Relaxed surfaces of AgAlCl4 (I-4)

Miller indices refer to the conventional cell with roughly a = 5.7 Å, c = 10.5 Å. A slab's termination, or an adsorbate's site, needn't be the most stable one. Unless it was free, the lattice is the bulk crystal's, which may come from another functional.

A (100) slab (5 Ag, 5 Al and 20 Cl atoms), relaxed in r2SCAN:
30
Lattice="5.7493 0 0 0 10.3379 0 0 0 28.628" pbc="T T F"
Cl 4.9 6.349 7.277
Cl 1.616 8.859 7.369
Al 0.242 7.768 8.501
Ag 3.341 5.855 9.183
Cl 4.516 8.949 9.564
Cl 1.849 1.277 10.061
Cl 1.176 6.605 10.101
Cl 4.341 3.705 10.259
Al 2.961 2.521 11.412
Ag 0.033 10.291 11.382
Cl 1.589 3.758 12.517
Cl 4.095 1.333 12.804
Cl 4.609 6.505 12.955
Cl 1.367 8.938 13.179
Ag 2.875 5.115 14.314
Al 0 7.731 14.314
Cl 4.383 8.938 15.449
Cl 1.141 6.505 15.673
Cl 1.655 1.333 15.824
Cl 4.161 3.758 16.111
Al 2.788 2.521 17.216
Ag 5.717 10.291 17.246
Cl 1.408 3.705 18.369
Cl 4.573 6.605 18.527
Cl 3.9 1.277 18.567
Cl 1.234 8.949 19.064
Ag 2.408 5.855 19.445
Al 5.507 7.768 20.127
Cl 4.133 8.859 21.259
Cl 0.849 6.349 21.351

A (112) slab (5 Ag, 5 Al and 20 Cl atoms), relaxed in r2SCAN with the first 12 atoms held:
30
Lattice="6.5761 0 0 0 8.1307 0 0 0 30.1968" pbc="T T F"
Ag 1.55 0 12.536
Al 4.838 2.033 12.536
Cl 2.791 2.192 13.179
Cl 5.889 3.803 13.16
Cl 5.691 0.262 13.41
Cl 2.467 5.939 13.591
Ag 5.613 4.065 15.732
Al 2.325 6.098 15.732
Cl 0.278 6.257 16.374
Cl 3.375 7.869 16.355
Cl 3.178 4.327 16.606
Cl 6.53 1.873 16.786
Cl 1.328 5.916 7.163
Al 0.993 6.138 9.212
Cl 5.476 6.469 9.728
Cl 2.045 7.854 10.014
Ag 4.165 4.396 10.097
Cl 1.631 4.369 10.308
Cl 4.973 1.98 10.391
Ag 3.082 0.028 18.94
Al 6.354 2.007 18.924
Cl 4.31 2.243 19.531
Cl 0.894 3.747 19.554
Cl 0.601 0.222 19.785
Cl 3.803 5.964 20.114
Ag 6.396 4.789 21.563
Al 3.546 6.325 22.26
Cl 1.46 6.379 22.788
Cl 4.512 8.115 22.778
Cl 4.451 4.568 23.158

A (001) slab (6 Ag, 6 Al and 24 Cl atoms), relaxed in r2SCAN with the first 14 atoms held:
36
Lattice="8.1307 0 0 0 8.1307 0 0 0 29.9068" pbc="T T F"
Ag 4.065 0 12.369
Ag 0 4.065 12.369
Cl 7.869 1.873 13.742
Cl 4.327 2.192 13.742
Cl 3.803 5.939 13.742
Cl 0.262 6.257 13.742
Al 6.098 2.033 14.953
Al 2.033 6.098 14.953
Cl 5.939 0.262 16.165
Cl 6.257 3.803 16.165
Cl 1.873 4.327 16.165
Cl 2.192 7.869 16.165
Ag 0 0 17.538
Ag 4.065 4.065 17.538
Cl 0.622 2.332 8.39
Cl 7.509 5.799 8.39
Cl 4.134 2.01 8.756
Cl 3.997 6.12 8.756
Ag 0 0 8.872
Al 2.314 2.239 9.766
Al 5.817 5.891 9.766
Cl 1.884 0.476 11.001
Cl 6.247 7.654 11.001
Cl 2.219 3.959 11.053
Cl 5.912 4.172 11.053
Cl 3.96 1.846 18.854
Cl 0.477 2.182 18.905
Cl 7.654 5.949 18.905
Cl 4.171 6.284 18.854
Al 2.239 1.751 20.14
Al 5.892 6.379 20.14
Ag 0 4.065 21.03
Cl 6.121 0.068 21.15
Cl 2.01 8.063 21.15
Cl 2.332 3.444 21.516
Cl 5.799 4.687 21.516

A (213) slab (6 Ag, 6 Al and 24 Cl atoms), relaxed in r2SCAN with the first 14 atoms held:
36
Lattice="6.5761 0 0 2.5132 12.6077 0 0 0 27.8669" pbc="T T F"
Cl 1.629 3.155 11.769
Cl 5.304 5.08 12.034
Cl 1.826 6.644 12.424
Ag 4.063 10.988 12.917
Al 4.838 0.347 13.433
Cl 4.98 8.6 13.382
Cl 8.205 11.02 13.83
Cl 2.791 0.338 14.095
Cl 5.889 1.901 14.485
Ag 1.55 6.245 14.978
Cl 2.467 3.858 15.443
Al 4.838 8.212 15.493
Cl 5.691 6.277 15.89
Cl 2.791 8.203 16.156
Cl 4.248 10.074 7.126
Al 3.609 9.858 9.108
Cl 7.438 5.54 9.275
Cl 8.03 10.074 9.356
Ag 6.686 7.996 9.526
Cl 4.162 7.893 9.859
Cl 4.509 11.357 10.38
Cl 5.007 0.66 11.297
Al 7.364 5.09 11.379
Ag 4.141 2.929 11.821
Cl 5.912 9.787 16.494
Ag 5.626 1.62 17.249
Cl 8.791 11.734 17.512
Al 2.388 3.468 17.59
Cl 3.09 1.428 17.783
Cl 6.894 3.576 18.192
Cl 3.526 4.866 18.657
Ag 5.134 10.314 18.852
Al 8.766 11.419 19.671
Cl 3.009 9.425 19.915
Cl 6.747 11.442 20.424
Cl 0.846 0.275 20.614
